Relaxed surfaces of Zr2Hf (C2/m)

Miller indices refer to the conventional cell with roughly a = 15.2 Å, b = 5.0 Å, c = 10.7 Å, beta = 91.1°. A slab's termination, or an adsorbate's site, needn't be the most stable one. Unless it was free, the lattice is the bulk crystal's, which may come from another functional.

A (001) slab with O added as an adsorbate (6 Hf, 1 O and 12 Zr atoms), relaxed in RPBE with the first 12 atoms held:
19
Lattice="5.0641 0 0 -2.532 7.6816 0 0 0 24.607" pbc="T T F"
Zr 0 4.133 6.362
Zr 2.532 1.209 6.8
Zr 2.532 6.571 6.77
Zr 0 1.77 8.15
Hf 2.532 3.939 8.317
Zr 0 6.095 8.568
Hf 2.532 6.906 9.898
Hf 2.532 1.404 10.202
Zr 0 3.535 10.468
Zr 2.532 4.321 11.639
Hf 0 6.452 11.905
Hf 0 0.95 12.209
Zr 2.557 1.789 13.457
Hf 0.014 3.981 13.937
Zr 2.423 6.061 14.049
Zr 0.01 1.248 15.273
Zr -0.122 6.867 15.377
O -1.202 5.015 15.457
Zr 2.613 3.397 15.861

A (001) slab with O added as an adsorbate (6 Hf, 1 O and 12 Zr atoms), relaxed in RPBE with the first 12 atoms held:
19
Lattice="5.0641 0 0 -2.532 7.6816 0 0 0 24.607" pbc="T T F"
Zr 0 4.133 6.362
Zr 2.532 1.209 6.8
Zr 2.532 6.571 6.77
Zr 0 1.77 8.15
Hf 2.532 3.939 8.317
Zr 0 6.095 8.568
Hf 2.532 6.906 9.898
Hf 2.532 1.404 10.202
Zr 0 3.535 10.468
Zr 2.532 4.321 11.639
Hf 0 6.452 11.905
Hf 0 0.95 12.209
Zr 2.536 1.764 13.444
Hf -0.011 3.937 13.823
Zr 2.524 6.096 14.018
Zr -0.01 6.795 15.308
Zr 0.029 1.28 15.368
O 2.453 1.272 15.722
Zr 2.517 3.51 15.756

A (001) slab (6 Hf and 12 Zr atoms), relaxed in RPBE with the first 12 atoms held:
18
Lattice="5.0641 0 0 -2.532 7.6816 0 0 0 24.607" pbc="T T F"
Zr 0 4.133 6.362
Zr 2.532 1.209 6.8
Zr 2.532 6.571 6.77
Zr 0 1.77 8.15
Hf 2.532 3.939 8.317
Zr 0 6.095 8.568
Hf 2.532 6.906 9.898
Hf 2.532 1.404 10.202
Zr 0 3.535 10.468
Zr 2.532 4.321 11.639
Hf 0 6.452 11.905
Hf 0 0.95 12.209
Zr 2.532 1.762 13.543
Hf 0.003 3.918 13.794
Zr 2.538 6.082 13.961
Zr 0.001 1.284 15.338
Zr 0.005 6.652 15.314
Zr 2.534 3.717 15.748
